Relaxed structures: P63/mmc Hf2S(10-10) on Fm-3m Cu(111)

2 cells of Hf2S(10-10) on 14 of Cu(111), with [1-210] along [2-31]; the film is strained by −0.8% and −1.2% in the plane and +0.8% along its normal. The learned potential PET-MAD placed the film on the substrate, for up to three pairs of terminations. DFT then relaxed up to 6 Å on each side of the interface, with the rest of the substrate held and the rest of the film rigid, and the same atoms of each slab alone.

The interface (84 Cu, 32 Hf and 16 S atoms), relaxed in r2SCAN+rVV10:
132
Lattice="-1.262 6.5574 0 -11.3577 -2.1858 0 0 0 38.4" pbc="T T F"
Cu -10.095 -1.462 7.636
Cu -11.357 0.724 7.636
Cu -8.833 0.724 7.636
Cu -6.309 0.724 7.636
Cu -3.785 0.724 7.636
Cu -1.261 0.724 7.636
Cu -10.095 2.909 7.636
Cu -7.571 2.909 7.636
Cu -5.047 2.909 7.636
Cu -2.523 2.909 7.636
Cu -8.833 5.095 7.636
Cu -6.309 5.095 7.636
Cu -3.785 5.095 7.636
Cu -1.261 5.095 7.636
Cu -11.358 -0.734 9.664
Cu -8.834 -0.734 9.664
Cu -6.31 -0.734 9.664
Cu -10.096 1.452 9.664
Cu -7.572 1.452 9.664
Cu -5.048 1.452 9.664
Cu -2.524 1.452 9.664
Cu -11.358 3.638 9.664
Cu -8.834 3.638 9.664
Cu -6.31 3.638 9.664
Cu -3.786 3.638 9.664
Cu -1.262 3.638 9.664
Cu -5.048 5.824 9.664
Cu -2.524 5.824 9.664
Cu -11.353 -2.184 11.697
Cu -10.091 0.002 11.697
Cu -7.567 0.002 11.697
Cu -5.043 0.002 11.697
Cu -2.519 0.002 11.697
Cu -11.353 2.188 11.697
Cu -8.829 2.188 11.697
Cu -6.305 2.188 11.697
Cu -3.781 2.188 11.697
Cu -1.257 2.188 11.697
Cu -10.091 4.374 11.697
Cu -7.567 4.374 11.697
Cu -5.043 4.374 11.697
Cu -2.519 4.374 11.697
Cu -7.61 -1.445 13.749
Cu -6.342 0.766 13.71
Cu -3.757 0.751 13.678
Cu -7.622 2.922 13.721
Cu -2.471 2.898 13.723
Cu -5.04 2.953 13.655
Cu -6.325 5.146 13.685
Cu -3.738 5.131 13.684
Cu -8.873 0.711 13.789
Cu -1.195 0.685 13.773
Cu -10.132 2.881 13.796
Cu -10.104 -1.496 13.866
Cu -11.363 0.676 13.876
Cu -1.244 5.054 13.867
Cu -3.707 -0.706 15.644
Cu -4.991 1.527 15.617
Cu -6.31 3.677 15.615
Cu -3.717 3.698 15.61
Cu -6.335 -0.652 15.715
Cu -2.415 1.408 15.701
Cu -7.661 1.49 15.795
Cu -8.924 3.673 15.786
Cu -8.902 -0.727 15.925
Cu -10.165 1.459 15.942
Cu -11.382 3.637 16.039
Cu -2.477 5.819 15.969
Cu -1.294 3.604 16.07
Cu -11.372 -0.747 16.191
Cu -4.796 0.091 17.544
Cu -3.55 2.331 17.52
Cu -6.24 2.144 17.585
Cu -7.551 4.376 17.585
Cu -4.946 4.386 17.573
Cu -7.598 0.002 17.877
Cu -2.378 0.222 18.045
Cu -8.942 2.339 17.978
Cu -10.096 0.198 18.22
Cu -11.468 2.316 18.167
Cu -10.141 4.482 18.246
Cu -2.618 4.532 18.211
Cu -11.325 -2.041 18.484
Cu -1.272 2.392 18.503
S -6.218 3.507 19.371
S -5.654 0.2 19.497
Hf -4.139 2.16 20.01
Hf -4.808 5.457 20.089
Hf -7.633 1.522 20.177
Hf -8.242 4.76 20.183
Hf -10.318 2.663 20.665
Hf -9.657 -0.632 20.756
Hf -1.489 0.947 20.821
Hf -2.104 4.233 20.807
S -11.537 0.725 21.901
S -12.172 3.995 21.908
S -5.847 1.866 22.041
S -6.482 5.115 22.067
Hf -3.806 0.55 22.929
Hf -4.421 3.815 22.927
Hf -7.276 -0.123 22.952
Hf -7.914 3.146 22.955
Hf -9.862 1.068 23.838
Hf -10.494 4.346 23.838
Hf -1.847 2.611 23.876
Hf -2.482 5.891 23.872
S -5.533 0.202 24.842
S -6.164 3.481 24.842
S -11.213 -0.89 24.876
S -11.844 2.389 24.876
Hf -7.525 1.518 25.84
Hf -4.173 2.164 25.839
Hf -8.156 4.797 25.84
Hf -4.804 5.443 25.839
Hf -9.511 -0.565 26.808
Hf -1.554 0.968 26.809
Hf -10.142 2.713 26.808
Hf -2.185 4.247 26.809
S -11.529 0.75 27.779
S -12.16 4.029 27.779
S -5.852 1.844 27.869
S -6.483 5.123 27.869
Hf -7.317 -0.139 28.708
Hf -3.756 0.551 28.706
Hf -7.948 3.139 28.708
Hf -4.387 3.83 28.706
Hf -9.886 1.067 29.715
Hf -1.821 2.624 29.711
Hf -10.517 4.345 29.715
Hf -2.452 5.903 29.711
S -11.218 -0.886 30.806
S -11.849 2.393 30.806

The strained slab of P63/mmc Hf2S(10-10) alone (32 Hf and 16 S atoms), relaxed in r2SCAN+rVV10:
48
Lattice="-1.262 6.5574 0 -11.3577 -2.1858 0 0 0 25.6" pbc="T T F"
S -5.558 0.24 6.818
S -6.189 3.519 6.818
Hf -7.51 1.564 7.93
Hf -4.237 2.195 7.93
Hf -8.141 4.843 7.93
Hf -4.868 5.473 7.93
Hf -9.485 -0.515 8.917
Hf -1.631 0.996 8.916
Hf -10.116 2.763 8.917
Hf -2.262 4.275 8.916
S -11.552 0.787 9.842
S -12.183 4.065 9.842
S -5.873 1.879 9.862
S -6.504 5.157 9.862
Hf -7.26 -0.089 10.864
Hf -3.854 0.567 10.863
Hf -7.891 3.19 10.864
Hf -4.486 3.846 10.863
Hf -9.875 1.109 11.834
Hf -1.872 2.649 11.834
Hf -10.506 4.387 11.834
Hf -2.503 5.928 11.834
S -11.237 -0.853 12.817
S -5.557 0.239 12.782
S -11.868 2.426 12.817
S -6.188 3.518 12.782
Hf -7.549 1.555 13.78
Hf -4.196 2.201 13.779
Hf -8.18 4.834 13.78
Hf -4.827 5.479 13.779
Hf -9.535 -0.529 14.748
Hf -1.578 1.004 14.749
Hf -10.165 2.75 14.748
Hf -2.209 4.283 14.749
S -11.552 0.786 15.719
S -12.183 4.065 15.719
S -5.875 1.881 15.809
S -6.506 5.159 15.809
Hf -7.341 -0.103 16.648
Hf -3.779 0.588 16.646
Hf -7.972 3.176 16.648
Hf -4.41 3.867 16.646
Hf -9.91 1.103 17.655
Hf -1.845 2.661 17.651
Hf -10.541 4.382 17.655
Hf -2.476 5.939 17.651
S -11.242 -0.849 18.746
S -11.873 2.43 18.746
